Relaxed point defects in AlInP2 (Pmc21)

Each is one defect in a periodic cell, named by the atoms that it adds and removes. Nearby atoms may have rearranged, and its site needn't be the most stable one. Unless it was free, the lattice is the bulk crystal's, which may come from another functional.

One interstitial In atom (Al12In13P24, charge +3), loosely relaxed in r2SCAN:
49
Lattice="0 6.9549 -6.5985 0 6.9549 6.5985 12.011 0 0" pbc="T T T"
P 0.013 9.369 -4.241
P 4.002 9.365 -4.234
P 7.996 9.369 -4.238
P 2.002 5.648 -4.007
P 6.006 5.647 -4.005
P 10.01 5.628 -3.999
Al 0.007 4.568 -3.286
Al 4.004 4.553 -3.289
Al 8.004 4.564 -3.286
In 10.007 8.026 -3.255
In 2.095 8.045 -3.246
In 5.911 8.044 -3.246
P 4.003 4.496 -0.927
P 8.02 4.491 -0.881
P 11.999 4.492 -0.882
P 4.003 11.415 -0.924
P 0.014 11.5 -0.895
P 7.991 11.499 -0.892
P 2.099 1.167 -0.778
P 5.911 1.167 -0.775
P 10.011 1.236 -0.708
P 1.992 8.181 -0.719
P 6.021 8.179 -0.719
P 10.011 8.399 -0.748
Al 0.176 2.227 -0.098
Al 7.835 2.223 -0.099
In 10.009 6.04 -0.132
Al 4.005 2.339 -0.002
In 2.025 5.742 0.036
In 5.98 5.741 0.036
Al 0.061 9.341 0.02
Al 4.007 9.26 -0.007
Al 7.951 9.34 0.021
In 2.045 12.666 0.04
In 5.961 12.665 0.041
In 10.008 12.68 0.05
In 10.008 3.502 1.122
P 0.032 9.36 2.384
P 4.006 9.36 2.352
P 7.974 9.355 2.386
P 2.027 5.666 2.572
P 5.978 5.663 2.572
P 10.006 5.676 2.595
Al 4.003 4.573 3.32
In 2.036 8.097 3.273
In 5.968 8.093 3.275
In 10.011 8.229 3.299
Al 0.074 4.627 3.362
Al 7.931 4.625 3.365

One interstitial In atom (Al12In13P24, charge +1), relaxed in r2SCAN:
49
Lattice="0 6.9549 -6.5985 0 6.9549 6.5985 12.011 0 0" pbc="T T T"
P 0.018 9.389 -4.224
P 3.983 9.395 -4.224
P 8.007 9.371 -4.213
P 2.003 5.705 -4.047
P 5.99 5.707 -4.012
P 10.025 5.705 -4.012
Al 0.025 4.604 -3.349
Al 3.982 4.603 -3.348
In 2.001 8.127 -3.29
In 5.978 8.154 -3.302
In 10.032 8.152 -3.299
Al 8.007 4.687 -3.246
P 0.121 4.429 -0.99
P 3.89 4.431 -0.99
P 8.009 4.563 -0.881
P 4.004 11.47 -0.908
P 8.005 11.541 -0.926
P 12.01 11.471 -0.908
P 2.005 1.204 -0.728
P 6.001 1.274 -0.682
P 10.016 1.273 -0.682
P 1.999 8.198 -0.737
P 5.974 8.218 -0.744
P 10.039 8.219 -0.742
In 5.8 5.685 -0.091
In 10.221 5.682 -0.098
Al 0.035 2.303 0.016
Al 3.973 2.305 0.015
Al 8.009 2.369 0.013
In 2.005 5.779 0.03
Al 0.016 9.297 -0.015
Al 3.986 9.296 -0.012
Al 8.006 9.39 -0.029
In 2.003 12.696 0.014
In 5.984 12.737 0.032
In 10.026 12.734 0.031
In 8.013 6.944 1.254
P 0.025 9.388 2.352
P 3.975 9.387 2.354
P 8.007 9.459 2.431
P 2.009 5.702 2.574
P 5.945 5.683 2.588
P 10.079 5.68 2.584
Al 0.061 4.58 3.334
Al 3.955 4.585 3.336
Al 8.013 4.569 3.313
In 2 8.141 3.323
In 5.931 8.201 3.387
In 10.082 8.2 3.388

One interstitial In atom (Al12In13P24, charge +2, atomic moments summing to 0.6 μB), relaxed in r2SCAN:
49
Lattice="0 6.9549 -6.5985 0 6.9549 6.5985 12.011 0 0" pbc="T T T"
P 0.054 9.344 -4.225
P 7.953 9.343 -4.223
P 4.006 9.359 -4.225
P 2.01 5.647 -4.01
P 10.01 5.632 -4.006
P 5.997 5.651 -4.008
Al 0.014 4.573 -3.289
Al 4.004 4.552 -3.288
Al 7.995 4.573 -3.288
In 10.008 8.047 -3.276
In 2.079 8.054 -3.241
In 5.929 8.056 -3.235
P 4.003 4.489 -0.921
P 8.018 4.502 -0.894
P 12.001 4.502 -0.896
P 4.004 11.412 -0.921
P 0.024 11.495 -0.902
P 7.983 11.496 -0.9
P 2.091 1.176 -0.769
P 5.919 1.176 -0.774
P 10.01 8.41 -0.763
P 10.01 1.228 -0.714
P 1.997 8.175 -0.709
P 6.011 8.176 -0.704
Al 0.161 2.236 -0.079
Al 7.85 2.233 -0.079
In 10.009 6.043 -0.134
Al 4.006 2.333 0.007
In 2.022 5.735 0.033
In 5.984 5.734 0.031
Al 0.058 9.338 0.016
Al 4.004 9.256 0.005
Al 7.951 9.339 0.017
In 2.044 12.673 0.039
In 5.963 12.675 0.04
In 10.009 12.679 0.033
In 10.009 3.492 1.119
P 0.025 9.364 2.383
P 4.002 9.358 2.362
P 7.979 9.365 2.383
P 2.029 5.666 2.574
P 5.98 5.663 2.573
P 10.009 5.696 2.585
Al 0.067 4.611 3.345
Al 4.005 4.565 3.318
Al 7.942 4.611 3.346
In 2.027 8.1 3.28
In 5.976 8.098 3.275
In 10.007 8.205 3.311

P in place of one In atom (Al12In11P25, charge +2), relaxed in r2SCAN:
48
Lattice="0 6.9549 -6.5985 0 6.9549 6.5985 12.011 0 0" pbc="T T T"
P 0.015 9.34 -4.214
P 3.983 9.341 -4.211
P 8.003 9.395 -4.209
P 2 5.696 -4.08
P 5.984 5.683 -3.997
P 10.028 5.686 -3.997
Al 0.043 4.649 -3.299
Al 3.957 4.649 -3.298
Al 8.007 4.595 -3.302
In 1.998 8.083 -3.281
In 6.019 8.13 -3.292
In 9.988 8.132 -3.294
P 0.046 11.416 -0.991
P 3.954 11.417 -0.988
P 8.006 4.528 -0.917
P 8.005 11.535 -0.89
P 2.002 1.217 -0.804
P 0.192 4.668 -0.818
P 3.803 4.671 -0.813
P 5.964 1.312 -0.711
P 10.046 1.311 -0.712
P 6.025 8.23 -0.735
P 9.985 8.234 -0.736
P 2.002 7.929 -0.643
Al 0.07 2.339 0.019
Al 3.931 2.34 0.022
Al 8.006 2.355 0.024
P 1.998 5.746 -0.007
Al 4.04 9.255 0.027
Al 8.005 9.347 0.02
Al 11.973 9.253 0.025
In 1.999 12.698 -0.026
In 5.944 12.729 0.014
In 10.066 12.729 0.014
In 6.025 5.825 0.059
In 9.985 5.829 0.057
P 2.002 5.687 2.279
P 4.016 9.414 2.397
P 8.004 9.378 2.39
P 11.993 9.413 2.394
P 6.013 5.702 2.596
P 10 5.703 2.594
Al 4.032 4.571 3.216
Al 11.983 4.571 3.214
In 1.999 8.163 3.221
Al 8.007 4.601 3.334
In 6.007 8.148 3.335
In 10 8.148 3.333

P in place of one In atom (Al12In11P25, charge +1, atomic moments summing to 0.5 μB), loosely relaxed in r2SCAN:
48
Lattice="0 6.9549 -6.5985 0 6.9549 6.5985 12.011 0 0" pbc="T T T"
P 0.007 9.352 -4.222
P 3.991 9.352 -4.223
P 8.004 9.388 -4.213
P 1.998 5.711 -4.05
P 5.984 5.683 -3.995
P 10.026 5.683 -3.996
Al 0.04 4.629 -3.279
Al 3.958 4.633 -3.277
Al 8.006 4.598 -3.298
In 1.999 8.125 -3.256
In 6.01 8.133 -3.285
In 9.997 8.132 -3.286
P 0.026 11.456 -0.977
P 3.974 11.455 -0.972
P 8.002 4.539 -0.914
P 8.005 11.509 -0.898
P 2.001 1.214 -0.801
P 0.159 4.592 -0.833
P 3.84 4.6 -0.828
P 5.979 1.3 -0.716
P 10.033 1.298 -0.717
P 2.005 8.081 -0.666
P 6.008 8.229 -0.726
P 10.007 8.232 -0.727
Al 0.053 2.328 0.009
Al 3.947 2.331 0.009
Al 8.007 2.362 0.014
P 1.999 5.733 -0.018
In 5.992 5.805 0.047
In 10.017 5.805 0.034
Al 4.012 9.294 0.01
Al 8.007 9.325 0.012
Al 12.004 9.293 0.008
In 1.999 12.704 -0.002
In 5.963 12.729 0.015
In 10.045 12.727 0.016
P 2.002 5.653 2.338
P 4.006 9.411 2.387
P 8.005 9.379 2.385
P 12.003 9.408 2.384
P 6.008 5.7 2.593
P 10.002 5.7 2.583
Al 4.016 4.578 3.235
Al 11.995 4.582 3.231
In 1.999 8.123 3.213
Al 8.008 4.6 3.324
In 6.001 8.149 3.326
In 10.008 8.147 3.325

In in place of one P atom (Al12In13P23, charge -2), loosely relaxed in r2SCAN:
48
Lattice="0 6.9549 -6.5985 0 6.9549 6.5985 12.011 0 0" pbc="T T T"
P 4.106 9.339 -4.221
P 11.914 9.343 -4.223
P 8.012 9.389 -4.218
P 2.003 5.736 -4.068
P 6.059 5.678 -4.017
P 9.954 5.676 -4.016
Al 4.021 4.635 -3.352
Al 11.996 4.637 -3.355
In 2.003 8.223 -3.366
Al 8.006 4.552 -3.277
In 6.048 8.092 -3.265
In 9.973 8.091 -3.266
P 4.024 4.527 -1.005
P 11.99 4.527 -1.01
P 8.005 4.524 -0.906
P 4.056 11.476 -0.869
P 8.007 11.459 -0.928
P 11.956 11.48 -0.869
P 2.002 8.289 -0.83
P 2.004 1.346 -0.654
P 6.008 1.26 -0.732
P 10.009 1.261 -0.732
P 6.011 8.204 -0.707
P 10.006 8.205 -0.709
In 1.995 5.817 -0.055
In 2.001 12.759 -0.062
Al 8.008 2.347 -0.001
Al 4.024 2.396 0.008
Al 11.996 2.396 0.007
In 5.973 5.749 0.032
In 10.038 5.748 0.024
Al 0.013 9.307 0.01
Al 3.992 9.305 0.011
Al 8.009 9.293 0.021
In 6.03 12.728 0.038
In 9.98 12.729 0.038
P 8.003 9.349 2.392
P 4.001 9.438 2.365
P 12.009 9.439 2.365
In 2.006 5.605 2.608
P 6.062 5.689 2.586
P 9.957 5.693 2.579
Al 8.013 4.617 3.293
In 5.956 8.134 3.3
In 10.051 8.138 3.297
Al 4.141 4.536 3.355
Al 11.876 4.54 3.352
In 1.998 8.167 3.355

In in place of one P atom (Al12In13P23, charge -1, atomic moments summing to 0.5 μB), loosely relaxed in r2SCAN:
48
Lattice="0 6.9549 -6.5985 0 6.9549 6.5985 12.011 0 0" pbc="T T T"
P 4.068 9.39 -4.203
P 8.01 9.383 -4.223
P 11.96 9.402 -4.213
P 2.003 5.719 -4.055
P 6.033 5.69 -4.024
P 9.979 5.698 -4.028
Al 4.02 4.611 -3.354
Al 11.993 4.618 -3.366
Al 8.007 4.588 -3.29
In 6.024 8.118 -3.271
In 9.998 8.127 -3.278
In 2.005 8.196 -3.334
P 4.042 4.501 -1.009
P 11.959 4.495 -1.024
P 8 4.518 -0.922
P 4.045 11.458 -0.871
P 8.01 11.46 -0.93
P 11.977 11.466 -0.881
P 2.005 8.217 -0.789
P 6.011 1.25 -0.723
P 10.005 1.25 -0.73
P 6.014 8.204 -0.713
P 10.009 8.205 -0.72
P 2.004 1.327 -0.605
In 1.983 5.71 -0.113
Al 8.009 2.345 -0.002
Al 4.038 2.385 0.024
Al 11.979 2.383 0.016
In 5.984 5.753 0.013
In 10.02 5.753 0
Al 0.018 9.278 -0.002
Al 3.993 9.274 0.009
Al 8.012 9.295 0.009
In 2.007 12.737 -0.034
In 6.028 12.72 0.033
In 9.989 12.721 0.028
P 3.996 9.389 2.372
P 8.005 9.386 2.378
P 12.009 9.399 2.359
In 2.017 5.657 2.579
P 6.097 5.717 2.567
P 9.919 5.72 2.556
Al 8.01 4.602 3.297
Al 11.813 4.609 3.349
In 5.992 8.15 3.314
In 10.019 8.154 3.305
Al 4.201 4.599 3.36
In 1.988 8.235 3.46

P in place of one Al atom (Al23In24P49, charge +2), relaxed in r2SCAN:
96
Lattice="12.011 -6.9549 0 12.011 6.9549 0 0 -6.9549 13.197" pbc="T T T"
Al 8.03 -4.556 0.02
Al 15.993 -4.556 0.02
In 5.988 -1.181 0.014
In 9.965 -1.2 0.035
In 14.057 -1.2 0.035
In 18.035 -1.181 0.014
In 10.052 5.717 0.03
In 13.97 5.716 0.03
P 12.011 -4.527 2.233
P 8.002 -4.518 2.374
P 16.021 -4.518 2.374
P 7.999 2.427 2.357
P 12.011 2.425 2.364
P 16.024 2.427 2.357
P 2.001 -1.28 2.568
P 6.005 -1.266 2.566
P 9.996 -1.254 2.57
P 14.027 -1.254 2.57
P 18.017 -1.266 2.566
P 22.021 -1.28 2.569
Al 12.012 -2.299 3.24
In 9.972 -5.794 3.279
In 14.051 -5.794 3.279
Al 4.015 -2.36 3.299
Al 20.008 -2.36 3.299
Al 8 -2.345 3.309
Al 16.022 -2.345 3.309
In 6.015 1.181 3.315
In 10.003 1.204 3.305
In 14.02 1.205 3.306
In 18.008 1.181 3.315
Al 12.011 4.595 3.3
P 12.011 -2.458 5.615
P 12.011 -9.386 5.666
P 4 -2.438 5.673
P 8.004 -2.434 5.674
P 16.018 -2.434 5.674
P 20.022 -2.438 5.673
P 10.019 -5.703 5.834
P 14.004 -5.703 5.834
P 6.004 -5.698 5.87
P 18.019 -5.698 5.87
P 10.008 1.25 5.858
P 14.014 1.25 5.859
Al 12.011 2.338 6.546
In 10.013 -8.155 6.607
In 14.009 -8.155 6.607
Al 3.999 -4.616 6.593
Al 8.009 -4.616 6.577
Al 12.011 -4.619 6.567
Al 16.014 -4.616 6.578
Al 20.023 -4.616 6.593
In 6.002 -1.194 6.603
In 10.018 -1.205 6.583
In 14.005 -1.205 6.583
In 18.021 -1.194 6.604
P 12.011 -11.494 8.926
P 12.011 -4.537 8.941
P 4.002 -4.539 8.979
P 8.009 -4.543 8.957
P 16.013 -4.542 8.958
P 20.021 -4.539 8.979
P 6.007 -8.228 9.16
P 10.022 -8.231 9.182
P 14 -8.231 9.181
P 18.015 -8.228 9.16
P 10.014 -1.276 9.157
P 14.009 -1.276 9.157
In 1.98 -5.776 9.846
In 22.043 -5.776 9.846
Al 12.011 -9.351 9.859
Al 8.007 -9.308 9.875
Al 16.015 -9.308 9.875
In 6.008 -5.781 9.901
In 10.014 -5.771 9.894
In 14.008 -5.771 9.894
In 18.015 -5.781 9.901
Al 8.005 -2.359 9.873
Al 12.011 -2.365 9.867
Al 16.017 -2.359 9.873
P 12.011 -2.471 12.242
P 12.011 -9.518 12.327
P 7.995 -9.374 12.253
P 16.028 -9.374 12.253
P 8.026 -2.412 12.255
P 15.997 -2.412 12.255
P 5.954 -5.685 12.461
P 10.009 -5.718 12.455
P 14.014 -5.717 12.455
P 18.069 -5.685 12.461
P 1.865 -5.648 12.481
P 22.157 -5.648 12.481
P 12.011 -11.561 13.19
Al 7.991 -4.609 13.183
Al 12.011 -4.641 13.195
Al 16.032 -4.609 13.183
